Relaxed structures: P42/mnm IrO2(110) on I4/mmm K2HgO2(001)

4 cells of IrO2(110) on 5 of K2HgO2(001), with [1-1-2] along [2-10]; the film is strained by −3.5% and −3.6% in the plane and +1.6% along its normal. The learned potential PET-MAD placed the film on the substrate, for up to three pairs of terminations. DFT then relaxed up to 6 Å on each side of the interface, with the rest of the substrate held and the rest of the film rigid, and the same atoms of each slab alone.

The interface (15 Hg, 32 Ir, 30 K and 94 O atoms), relaxed in r2SCAN+rVV10:
171
Lattice="3.856 7.7119 0 -7.7119 3.856 0 0 0 48" pbc="T T F"
K -1.921 1.931 7.353
K -5.777 5.787 7.353
K -1.921 5.787 7.353
K 1.935 5.787 7.353
K -1.921 9.643 7.353
O -7.704 3.859 7.774
O -3.848 3.859 7.774
O 0.008 3.859 7.774
O -3.848 7.715 7.774
O 0.008 7.715 7.774
Hg -7.708 3.859 9.748
Hg -3.852 3.859 9.748
Hg 0.004 3.859 9.748
Hg -3.852 7.715 9.748
Hg 0.004 7.715 9.748
O -3.861 3.855 11.719
O -0.005 3.855 11.719
O -3.861 7.711 11.719
O -0.005 7.711 11.719
O 3.851 7.711 11.719
K -1.928 1.928 12.104
K -5.784 5.784 12.104
K -1.928 5.784 12.104
K 1.928 5.784 12.104
K -1.928 9.64 12.104
K 0 0 14.344
K -3.856 3.856 14.344
K 0 3.856 14.344
K -3.856 7.712 14.344
K 0 7.712 14.344
O -1.928 1.928 14.735
O -5.784 5.784 14.735
O -1.928 5.784 14.735
O 1.928 5.784 14.735
O -1.928 9.64 14.735
Hg -1.928 1.928 16.721
Hg -5.784 5.784 16.721
Hg -1.928 5.784 16.721
Hg 1.928 5.784 16.721
Hg -1.928 9.64 16.721
O -1.928 1.928 18.707
O -5.784 5.784 18.707
O -1.928 5.784 18.707
O 1.928 5.784 18.707
O -1.928 9.64 18.707
K 0 0 19.099
K -3.856 3.856 19.099
K 0 3.856 19.099
K -3.856 7.712 19.099
K 0 7.712 19.099
K -1.928 1.928 21.338
K -5.784 5.784 21.338
K -1.928 5.784 21.338
K 1.928 5.784 21.338
K -1.928 9.64 21.338
O -7.707 3.858 21.733
O -3.857 3.859 21.661
O -3.855 7.712 21.66
O -0.006 7.711 21.74
O 0 3.857 21.826
Hg -3.876 3.825 23.628
Hg -3.825 7.712 23.628
Hg -7.643 3.876 23.705
Hg -0.062 7.659 23.711
Hg 0.004 3.842 23.804
O -3.891 3.784 25.567
O -3.8 7.715 25.567
O -7.594 3.876 25.654
O -0.102 7.623 25.661
O 0.006 3.824 25.763
K -1.923 9.61 26.222
K -1.942 1.795 26.271
K -2.061 5.648 26.333
K 1.968 5.843 26.274
K -5.633 5.859 26.309
O -2.91 2.798 28.499
O -3.864 5.695 28.48
O 1.924 7.623 28.494
O -4.825 8.588 28.496
O -0.561 1.974 29.566
O -1.525 4.87 29.558
O -2.486 7.76 29.587
O -3.45 10.648 29.593
Ir -2.347 1.379 29.73
Ir -3.314 4.271 29.72
Ir 2.477 6.2 29.729
Ir -4.272 7.165 29.719
O -5.089 3.678 29.795
Ir 0.067 3.791 29.775
Ir -6.684 4.752 29.789
O 0.698 5.608 29.789
O -6.051 6.569 29.777
Ir -0.89 6.686 29.792
O -0.267 8.501 29.805
Ir -1.855 9.576 29.805
O -2.812 2.834 30.999
O -3.777 5.724 30.993
O 2.011 7.651 31.003
O -4.74 8.612 30.999
O -0.139 3.721 31.711
O -6.894 4.682 31.725
O -1.13 6.604 31.724
O -2.103 9.493 31.737
O -4.51 3.87 32.907
O 1.273 5.8 32.91
O -5.473 6.763 32.91
O 0.308 8.691 32.907
O -1.32 1.722 33.02
Ir 0.46 2.314 32.971
Ir -2.909 2.797 32.962
Ir -6.29 3.277 32.978
O -2.286 4.611 33.019
Ir -0.507 5.205 32.971
Ir -3.874 5.689 32.96
O -3.252 7.503 33.026
Ir 1.91 7.619 32.964
Ir -1.472 8.096 32.977
Ir -4.838 8.582 32.963
O -4.215 10.397 33.027
O -0.007 3.765 34.236
O -6.755 4.729 34.236
O -0.971 6.657 34.236
O -1.935 9.549 34.236
O -2.894 2.802 34.949
O -3.858 5.694 34.949
O 1.925 7.622 34.949
O -4.822 8.586 34.949
O -5.162 3.654 36.124
O 0.622 5.582 36.124
O -6.125 6.546 36.124
O -0.342 8.474 36.124
Ir -2.424 1.353 36.204
Ir -0.001 3.769 36.213
Ir -3.387 4.245 36.204
Ir -6.749 4.733 36.213
Ir 2.396 6.173 36.204
Ir -0.965 6.661 36.213
Ir -4.351 7.137 36.204
Ir -1.929 9.553 36.213
O -0.644 1.947 36.295
O -1.608 4.839 36.295
O -2.572 7.731 36.295
O -3.536 10.623 36.295
O -3.029 2.76 37.435
O -3.993 5.652 37.435
O 1.791 7.58 37.435
O -4.957 8.543 37.435
O 0.178 3.832 38.169
O -6.57 4.796 38.169
O -0.786 6.724 38.169
O -1.75 9.616 38.169
O -1.223 1.757 39.178
O -2.187 4.649 39.178
O -3.151 7.541 39.178
O -4.115 10.433 39.178
Ir -2.823 2.832 39.356
Ir -3.787 5.724 39.356
Ir 1.997 7.652 39.356
Ir -4.751 8.616 39.356
Ir 0.546 2.349 39.462
Ir -6.202 3.313 39.462
Ir -0.418 5.241 39.462
Ir -1.382 8.133 39.462
O -4.4 3.912 39.765
O 1.384 5.84 39.765
O -5.364 6.804 39.765
O 0.42 8.732 39.765
O -0.14 3.726 40.639
O -6.888 4.69 40.639
O -1.104 6.618 40.639
O -2.068 9.51 40.639

The strained slab of P42/mnm IrO2(110) alone (32 Ir and 64 O atoms), relaxed in r2SCAN+rVV10:
96
Lattice="3.856 7.7119 0 -7.7119 3.856 0 0 0 25.6" pbc="T T F"
O -2.883 2.794 6.708
O -3.847 5.686 6.707
O 1.938 7.614 6.707
O -4.811 8.578 6.708
Ir -2.399 1.348 7.918
O -0.62 1.942 7.906
O -5.144 3.647 7.914
Ir -3.363 4.24 7.918
O -1.584 4.834 7.906
O 0.64 5.575 7.914
Ir 2.421 6.168 7.918
O -6.108 6.539 7.914
Ir -4.327 7.132 7.918
O -2.548 7.726 7.906
O -0.324 8.467 7.914
O -3.512 10.618 7.906
Ir 0.01 3.759 8.007
Ir -6.738 4.723 8.007
Ir -0.954 6.651 8.007
Ir -1.918 9.543 8.007
O -2.885 2.793 9.199
O -3.849 5.685 9.2
O 1.935 7.613 9.2
O -4.813 8.577 9.199
O -0.016 3.75 9.934
O -6.764 4.714 9.934
O -0.98 6.642 9.934
O -1.944 9.534 9.934
O -1.3 1.716 11.17
Ir 0.48 2.309 11.185
Ir -2.894 2.791 11.166
Ir -6.268 3.272 11.185
O -4.488 3.866 11.168
O -2.265 4.608 11.17
Ir -0.484 5.2 11.185
Ir -3.858 5.683 11.167
O 1.295 5.794 11.168
O -5.453 6.758 11.168
O -3.228 7.5 11.17
Ir 1.925 7.611 11.167
Ir -1.448 8.092 11.185
Ir -4.822 8.575 11.166
O 0.331 8.686 11.168
O -4.192 10.392 11.17
O 0.007 3.757 12.444
O -6.741 4.721 12.444
O -0.957 6.649 12.444
O -1.921 9.541 12.444
O -2.881 2.795 13.156
O -3.845 5.687 13.156
O 1.939 7.615 13.156
O -4.809 8.579 13.156
O -5.148 3.647 14.332
O 0.636 5.575 14.332
O -6.112 6.539 14.332
O -0.328 8.466 14.332
Ir -2.41 1.346 14.412
Ir 0.013 3.761 14.421
Ir -3.374 4.238 14.412
Ir -6.735 4.726 14.421
Ir 2.41 6.166 14.412
Ir -0.951 6.654 14.421
Ir -4.338 7.13 14.412
Ir -1.915 9.546 14.421
O -0.631 1.939 14.502
O -1.595 4.831 14.502
O -2.559 7.723 14.502
O -3.523 10.615 14.502
O -3.015 2.752 15.643
O -3.979 5.644 15.643
O 1.805 7.572 15.643
O -4.943 8.536 15.643
O 0.191 3.825 16.377
O -6.557 4.789 16.377
O -0.773 6.717 16.377
O -1.737 9.609 16.377
O -1.21 1.75 17.386
O -2.174 4.642 17.386
O -3.138 7.534 17.386
O -4.102 10.426 17.386
Ir -2.81 2.825 17.564
Ir -3.774 5.716 17.564
Ir 2.01 7.644 17.564
Ir -4.738 8.608 17.564
Ir 0.559 2.341 17.669
Ir -6.189 3.305 17.669
Ir -0.405 5.233 17.669
Ir -1.369 8.125 17.669
O -4.387 3.905 17.973
O 1.397 5.833 17.973
O -5.35 6.797 17.973
O 0.433 8.725 17.973
O -0.127 3.719 18.847
O -6.875 4.683 18.847
O -1.091 6.611 18.847
O -2.055 9.502 18.847
